Relaxed structures: I4/mmm Pt2Si(112) on F-43m BP(110)

2 cells of Pt2Si(112) on 3 of BP(110), with [1-10] along [1-1-2]; the film is strained by −0.4% and −3.8% in the plane and +2.5% along its normal. The learned potential PET-MAD placed the film on the substrate, for up to three pairs of terminations. DFT then relaxed up to 6 Å on each side of the interface, with the rest of the substrate held and the rest of the film rigid, and the same atoms of each slab alone.

The interface (42 B, 42 P, 24 Pt and 12 Si atoms), relaxed in r2SCAN+rVV10:
120
Lattice="3.201 4.527 0 -6.4021 4.527 0 0 0 48" pbc="T T F"
P 0 1.087 7.271
P -3.201 5.614 7.271
P 0 5.614 7.271
B -1.599 2.029 7.742
B -4.801 6.556 7.742
B -1.599 6.556 7.742
B 0 0.004 8.99
P -4.801 3.427 9.013
P -1.6 3.427 9.013
P 1.601 3.427 9.013
B -3.201 4.531 8.99
B 0 4.531 8.99
P 0.001 1.128 10.61
B -1.599 2.262 10.623
P -3.2 5.655 10.61
P 0.001 5.655 10.61
B -4.801 6.789 10.623
B -1.6 6.789 10.623
B 0 0 12.217
P -4.802 3.395 12.217
P -1.601 3.395 12.217
P 1.601 3.395 12.217
B -3.201 4.527 12.217
B 0 4.527 12.217
P 0 1.132 13.817
B -1.6 2.264 13.817
B 1.6 2.263 13.817
P -3.201 5.659 13.817
P 0 5.659 13.817
B -1.601 6.79 13.817
B 0 0 15.418
P -4.802 3.395 15.418
P -1.601 3.395 15.418
P 1.601 3.395 15.418
B -3.201 4.527 15.418
B 0 4.527 15.418
P 0 1.132 17.018
B -1.6 2.264 17.018
B 1.6 2.263 17.018
P -3.201 5.659 17.018
P 0 5.659 17.018
B -1.601 6.79 17.018
B 0 0 18.619
P -4.802 3.395 18.619
P -1.601 3.395 18.619
P 1.601 3.395 18.619
B -3.201 4.527 18.619
B 0 4.527 18.619
P 0 1.132 20.219
B -1.6 2.264 20.219
B 1.6 2.263 20.219
P -3.201 5.659 20.219
P 0 5.659 20.219
B -1.601 6.79 20.219
B 0 0 21.82
P -4.802 3.395 21.82
P -1.601 3.395 21.82
P 1.601 3.395 21.82
B -3.201 4.527 21.82
B 0 4.527 21.82
P 0.003 1.129 23.426
B -1.601 2.257 23.429
P -3.199 5.662 23.411
P -0.002 5.65 23.434
B -4.8 6.79 23.419
B -1.597 6.787 23.408
P -4.791 3.391 25.002
P -1.604 3.377 25.045
P 1.602 3.399 25.02
B -6.398 4.524 25.031
B -3.195 4.514 24.995
B -0.002 4.506 25.043
P 0.006 1.146 26.64
B -1.62 2.211 26.64
B 1.592 2.266 26.603
P -3.201 5.716 26.573
B -1.565 6.748 26.561
P 0.005 5.606 26.681
B -3.188 4.379 27.877
P -4.804 3.417 28.11
P 1.645 3.36 28.223
B -3.176 9.031 28.163
P -1.633 3.378 28.259
B -0.019 4.416 28.256
Pt -5.738 4.918 30.282
Pt -0.74 4.948 30.337
Pt -4.074 7.079 30.335
Si -1.6 7.156 30.252
Pt -2.258 2.623 30.365
Si 1.591 4.88 30.629
Pt -4.063 3.731 32.371
Si -1.654 3.776 32.418
Si -4.846 5.986 32.41
Pt -2.441 6.027 32.399
Pt -0.843 1.502 32.598
Pt 0.751 3.733 32.554
Pt -2.487 2.656 34.528
Pt -5.623 4.873 34.522
Pt -0.889 4.888 34.517
Pt -4.048 7.119 34.52
Si -1.662 7.146 34.473
Si 1.54 4.884 34.554
Pt -0.881 1.481 36.573
Pt -4.082 3.745 36.573
Si -1.67 3.757 36.588
Pt 0.738 3.771 36.572
Si -4.871 6.021 36.588
Pt -2.463 6.034 36.572
Pt -2.493 2.654 38.613
Pt -5.694 4.918 38.613
Pt -0.904 4.902 38.611
Pt -4.105 7.165 38.611
Si 1.506 4.909 38.705
Si -1.695 7.173 38.705
Pt -0.904 1.536 40.657
Pt -4.105 3.799 40.657
Si -1.71 3.793 40.743
Pt 0.682 3.784 40.658
Pt -2.519 6.047 40.658
Si -4.912 6.056 40.743

The strained slab of I4/mmm Pt2Si(112) alone (24 Pt and 12 Si atoms), relaxed in r2SCAN+rVV10:
36
Lattice="3.201 4.527 0 -6.4021 4.527 0 0 0 24" pbc="T T F"
Si 1.532 4.861 6.794
Si -1.669 7.125 6.795
Pt -2.487 2.572 6.928
Pt -5.688 4.836 6.928
Pt -0.851 4.887 6.928
Pt -4.052 7.15 6.928
Pt -0.875 1.46 8.935
Pt -4.076 3.723 8.935
Si -1.67 3.73 8.885
Pt 0.736 3.737 8.935
Si -4.871 5.994 8.885
Pt -2.465 6.001 8.935
Pt -2.464 2.612 10.976
Pt -0.881 4.85 10.975
Pt -5.665 4.875 10.975
Si 1.529 4.863 10.957
Pt -4.082 7.113 10.975
Si -1.672 7.126 10.957
Pt -0.885 1.456 13.023
Pt -4.086 3.719 13.023
Si -1.674 3.732 13.037
Pt 0.734 3.745 13.022
Si -4.875 5.995 13.037
Pt -2.467 6.009 13.022
Pt -2.497 2.629 15.062
Pt -5.698 4.892 15.062
Pt -0.908 4.876 15.061
Pt -4.109 7.14 15.061
Si 1.502 4.884 15.155
Si -1.699 7.147 15.155
Pt -0.908 1.51 17.107
Pt -4.109 3.774 17.107
Pt 0.678 3.759 17.108
Pt -2.523 6.022 17.108
Si -1.714 3.767 17.193
Si -4.915 6.031 17.193
